Relaxed structures: Rh(111) on SnO2-ended BaSnO3(001) (cubic perovskite structure)

The metal film is strained to fit the substrate, and the learned potential PET-MAD placed it. DFT then relaxed the substrate's upper half and the film's two nearest planes, with the rest of the film rigid.

The interface (12 Ba, 36 O, 68 Rh and 12 Sn atoms), relaxed in r2SCAN+rVV10:
128
Lattice="4.1183 8.2366 0 -8.2366 8.2366 0 0 0 26.1714" pbc="T T F"
O -2.059 2.059 5.5
O -6.177 6.178 5.5
O -2.059 6.178 5.5
O 2.059 6.178 5.5
O -6.177 10.296 5.5
O -2.059 10.296 5.5
Ba 0 0 5.596
Ba -4.118 4.118 5.596
Ba 0 4.118 5.596
Ba -4.118 8.236 5.596
Ba 0 8.236 5.596
Ba -4.118 12.355 5.596
Sn -2.059 2.059 7.538
O 0 2.059 7.538
O -2.059 4.118 7.538
O 2.059 4.118 7.538
Sn -6.178 6.177 7.538
O -4.118 6.177 7.538
Sn -2.059 6.177 7.538
O 0 6.177 7.538
Sn 2.059 6.177 7.538
O -6.177 8.237 7.538
O -2.059 8.237 7.538
O 2.059 8.237 7.538
Sn -6.177 10.296 7.538
O -4.118 10.296 7.538
Sn -2.059 10.296 7.538
O 0 10.296 7.538
O -2.059 12.355 7.538
O -4.118 14.414 7.538
O -2.043 2.189 9.63
Ba 0.001 4.118 9.607
O -1.94 6.144 9.621
O 2.04 6.051 9.63
Ba -8.198 8.249 9.597
Ba -4.12 8.235 9.55
Ba -0.038 8.226 9.594
O -1.906 10.221 9.626
O -6.296 10.33 9.619
Ba -0.014 12.308 9.62
Ba -4.108 12.402 9.618
O -2.209 14.489 9.627
O -4.135 6.235 11.228
O 2.057 8.238 11.192
O -4.102 10.235 11.22
O -2.075 12.356 11.56
Sn -2.162 6.095 11.66
Sn -6.125 6.19 11.68
Sn 2.015 6.279 11.67
Sn 2.101 10.197 11.67
Sn -2.116 10.284 11.678
Sn -6.071 10.378 11.66
O 0.079 2.386 11.804
O -2.293 4.009 11.822
O -0.078 5.843 11.811
O -1.908 8.14 11.804
O -6.324 8.334 11.797
O 0.007 10.107 11.845
O -5.948 12.465 11.814
O -4.129 14.619 11.84
Rh 0.421 2.855 13.931
Rh -0.412 5.354 13.935
Rh -1.488 7.802 13.918
Rh -6.726 8.648 13.919
Rh 0.222 9.706 13.95
Rh -2.198 3.474 13.958
Rh 2.205 4.754 13.953
Rh -4.327 14.978 13.954
Rh -3.168 5.839 14.132
Rh 1.245 7.271 14.113
Rh -4.105 8.224 14.119
Rh 2.894 9.181 14.089
Rh -5.068 10.627 14.138
Rh -0.733 12.128 14.084
Rh -3.367 12.557 14.069
Rh -5.797 6.281 14.212
Rh -2.418 10.182 14.212
Rh 0.253 1.403 16.21
Rh -0.711 3.844 16.171
Rh 0.988 5.773 16.224
Rh -1.675 6.26 16.213
Rh -0.007 8.207 16.201
Rh 1.705 10.144 16.195
Rh -6.322 11.578 16.235
Rh -4.615 13.516 16.199
Rh -3.389 4.32 16.272
Rh -4.351 6.752 16.326
Rh -7.052 7.229 16.262
Rh 2.679 7.702 16.256
Rh -2.659 8.67 16.292
Rh -5.348 9.16 16.263
Rh -0.944 10.619 16.287
Rh -3.644 11.109 16.312
Rh -1.939 13.033 16.303
Rh -0.961 2.344 18.436
Rh 0.734 4.282 18.436
Rh -1.93 4.766 18.436
Rh -4.595 5.251 18.436
Rh 2.43 6.22 18.436
Rh -0.235 6.704 18.436
Rh -2.899 7.189 18.436
Rh -5.564 7.673 18.436
Rh 1.461 8.642 18.436
Rh -1.204 9.127 18.436
Rh -3.868 9.611 18.436
Rh -6.533 10.096 18.436
Rh 0.492 11.065 18.436
Rh -2.173 11.549 18.436
Rh -4.838 12.034 18.436
Rh -3.142 13.972 18.436
Rh -4.111 16.394 18.436
Rh 0.492 2.828 20.623
Rh -2.173 3.313 20.623
Rh 2.188 4.766 20.623
Rh -0.477 5.251 20.623
Rh -3.142 5.735 20.623
Rh -5.806 6.22 20.623
Rh 1.219 7.189 20.623
Rh -1.446 7.673 20.623
Rh -4.111 8.158 20.623
Rh -6.775 8.642 20.623
Rh 2.915 9.127 20.623
Rh 0.25 9.611 20.623
Rh -2.415 10.096 20.623
Rh -5.08 10.58 20.623
Rh -0.719 12.034 20.623
Rh -3.384 12.518 20.623
Rh -4.353 14.941 20.623

The substrate's slab alone (12 Ba, 36 O and 12 Sn atoms), relaxed in r2SCAN+rVV10:
60
Lattice="4.1183 8.2366 0 -8.2366 8.2366 0 0 0 26.1714" pbc="T T F"
O -2.059 2.059 5.5
O -6.177 6.178 5.5
O -2.059 6.178 5.5
O 2.059 6.178 5.5
O -6.177 10.296 5.5
O -2.059 10.296 5.5
Ba 0 0 5.596
Ba -4.118 4.118 5.596
Ba 0 4.118 5.596
Ba -4.118 8.236 5.596
Ba 0 8.236 5.596
Ba -4.118 12.355 5.596
Sn -2.059 2.059 7.538
O 0 2.059 7.538
O -2.059 4.118 7.538
O 2.059 4.118 7.538
Sn -6.178 6.177 7.538
O -4.118 6.177 7.538
Sn -2.059 6.177 7.538
O 0 6.177 7.538
Sn 2.059 6.177 7.538
O -6.177 8.237 7.538
O -2.059 8.237 7.538
O 2.059 8.237 7.538
Sn -6.177 10.296 7.538
O -4.118 10.296 7.538
Sn -2.059 10.296 7.538
O 0 10.296 7.538
O -2.059 12.355 7.538
O -4.118 14.414 7.538
O -2.059 2.059 9.612
O -6.178 6.177 9.612
O -2.059 6.177 9.612
O 2.059 6.177 9.612
O -6.178 10.295 9.612
O -2.06 10.295 9.612
Ba 0 0 9.662
Ba -4.119 4.118 9.662
Ba 0 4.118 9.662
Ba -4.119 8.236 9.662
Ba 0 8.236 9.662
Ba -4.119 12.355 9.662
Sn -2.06 6.177 11.629
Sn 2.058 6.177 11.629
Sn -6.178 10.295 11.629
Sn -2.06 10.295 11.629
Sn 2.058 10.295 11.629
Sn -2.06 14.413 11.629
O -0.001 2.058 11.653
O -2.06 4.117 11.653
O 2.058 4.117 11.653
O -4.119 6.176 11.653
O -0.001 6.176 11.653
O -6.178 8.236 11.653
O -2.06 8.236 11.653
O 2.058 8.236 11.653
O -4.119 10.294 11.653
O -0.001 10.294 11.653
O -2.06 12.354 11.653
O -4.119 14.413 11.653

The strained film alone (68 Rh atoms), relaxed in r2SCAN+rVV10:
68
Lattice="4.1183 8.2366 0 -8.2366 8.2366 0 0 0 26.1714" pbc="T T F"
Rh 0.633 2.798 13.897
Rh -2.032 3.283 13.897
Rh 2.328 4.736 13.897
Rh -0.336 5.221 13.897
Rh -3.001 5.705 13.897
Rh -5.666 6.19 13.897
Rh 1.359 7.159 13.897
Rh -1.305 7.644 13.897
Rh -3.97 8.128 13.897
Rh -6.635 8.613 13.897
Rh 3.055 9.097 13.897
Rh 0.39 9.582 13.897
Rh -2.274 10.066 13.897
Rh -4.939 10.551 13.897
Rh -0.579 12.004 13.897
Rh -3.243 12.489 13.897
Rh -4.212 14.911 13.897
Rh 0.389 1.311 16.082
Rh -0.58 3.733 16.082
Rh -3.245 4.218 16.082
Rh 1.116 5.671 16.082
Rh -1.549 6.156 16.082
Rh -4.214 6.64 16.082
Rh -6.878 7.125 16.082
Rh 2.812 7.609 16.082
Rh 0.147 8.094 16.082
Rh -2.518 8.578 16.082
Rh -5.183 9.063 16.082
Rh 1.843 10.032 16.082
Rh -0.822 10.516 16.082
Rh -3.487 11.001 16.082
Rh -6.152 11.485 16.082
Rh -1.791 12.939 16.082
Rh -4.456 13.423 16.082
Rh -0.823 2.242 18.258
Rh 0.873 4.18 18.258
Rh -1.792 4.664 18.258
Rh -4.456 5.149 18.258
Rh 2.569 6.118 18.258
Rh -0.096 6.602 18.258
Rh -2.761 7.087 18.258
Rh -5.425 7.571 18.258
Rh 1.6 8.54 18.258
Rh -1.065 9.025 18.258
Rh -3.73 9.509 18.258
Rh -6.394 9.994 18.258
Rh 0.631 10.963 18.258
Rh -2.034 11.447 18.258
Rh -4.699 11.932 18.258
Rh -3.003 13.87 18.258
Rh -3.972 16.292 18.258
Rh 0.631 2.726 20.445
Rh -2.034 3.211 20.445
Rh 2.327 4.664 20.445
Rh -0.338 5.149 20.445
Rh -3.003 5.633 20.445
Rh -5.668 6.118 20.445
Rh 1.358 7.087 20.445
Rh -1.307 7.571 20.445
Rh -3.972 8.056 20.445
Rh -6.637 8.54 20.445
Rh 3.053 9.025 20.445
Rh 0.389 9.509 20.445
Rh -2.276 9.994 20.445
Rh -4.941 10.478 20.445
Rh -0.58 11.932 20.445
Rh -3.245 12.416 20.445
Rh -4.214 14.839 20.445
